Relaxed structures: Fm-3m KBr(100) on Pm-3m KHgF3(100)

1 cell of KBr(100) on 1 of KHgF3(100), with [01-1] along [010]; the film is strained by −2.5% and −2.5% in the plane and +0.5% along its normal. The learned potential PET-MAD placed the film on the substrate, for up to three pairs of terminations. DFT then relaxed up to 6 Å on each side of the interface, with the rest of the substrate held and the rest of the film rigid, and the same atoms of each slab alone.

The interface (6 Br, 15 F, 5 Hg and 11 K atoms), relaxed in r2SCAN+rVV10:
37
Lattice="4.5102 0 0 0 4.5102 0 0 0 53.76" pbc="T T F"
F 2.127 2.967 7.392
K 4.392 4.198 7.753
F 4.322 1.912 9.148
Hg 2.063 2.162 9.466
F 1.755 4.448 9.993
F 2.729 2.24 11.638
K 4.227 0.005 11.797
F 2.255 0 13.865
F 0 2.255 13.865
Hg 2.255 2.255 13.865
K 0 0 16.12
F 2.255 2.255 16.12
F 2.255 0 18.375
F 0 2.255 18.375
Hg 2.255 2.255 18.375
K 0 0 20.63
F 2.255 2.255 20.63
F 2.255 0 22.886
F 0 2.255 22.886
Hg 2.255 2.255 22.886
K 4.499 0.265 25.02
F 2.233 1.855 25.113
F 4.47 2.724 26.891
Hg 2.218 2.369 27.305
F 2.185 0.113 27.375
K 4.464 0.036 29.083
Br 2.211 2.305 29.956
Br 4.45 0.058 32.998
K 2.194 2.313 33.164
K 4.445 0.053 36.378
Br 2.19 2.308 36.378
Br 4.445 0.053 39.668
K 2.19 2.308 39.668
Br 2.196 2.314 42.949
K 4.453 0.059 42.959
K 2.191 2.31 46.227
Br 4.445 0.056 46.251

The strained slab of Fm-3m KBr(100) alone (6 Br and 6 K atoms), relaxed in r2SCAN+rVV10:
12
Lattice="4.5102 0 0 0 4.5102 0 0 0 30.24" pbc="T T F"
K 4.441 0.048 6.921
Br 2.184 2.304 6.899
Br 4.44 0.046 10.193
K 2.186 2.301 10.183
K 4.435 0.042 13.468
Br 2.18 2.297 13.468
Br 4.435 0.042 16.758
K 2.18 2.297 16.758
K 4.443 0.047 20.049
Br 2.186 2.302 20.039
Br 4.435 0.045 23.341
K 2.18 2.299 23.317

The interface (6 Br, 15 F, 5 Hg and 11 K atoms), relaxed in r2SCAN+rVV10:
37
Lattice="4.5102 0 0 0 4.5102 0 0 0 53.76" pbc="T T F"
Hg 2.244 2.246 7.296
F 4.499 2.241 7.427
F 2.241 4.5 7.403
K 4.504 4.496 9.449
F 2.253 2.251 9.575
F 2.255 0 11.819
F 0 2.255 11.819
Hg 2.255 2.255 11.819
K 0 0 14.075
F 2.255 2.255 14.075
F 2.255 0 16.33
F 0 2.255 16.33
Hg 2.255 2.255 16.33
K 0 0 18.585
F 2.255 2.255 18.585
F 2.255 0 20.84
F 0 2.255 20.84
Hg 2.255 2.255 20.84
K 0.007 4.218 22.928
F 2.293 2.729 23.065
F 0.093 1.78 24.722
Hg 2.373 2.052 25.218
F 2.617 4.315 25.489
K 0.321 4.364 26.892
F 1.64 2.099 27.324
K 1.895 2.128 29.924
Br 4.135 4.384 30.011
Br 1.901 2.152 33.26
K 4.156 4.407 33.281
K 1.907 2.164 36.559
Br 4.162 4.419 36.559
Br 1.907 2.164 39.85
K 4.162 4.419 39.85
K 1.914 2.169 43.141
Br 4.168 4.424 43.13
Br 1.906 2.167 46.432
K 4.162 4.421 46.408
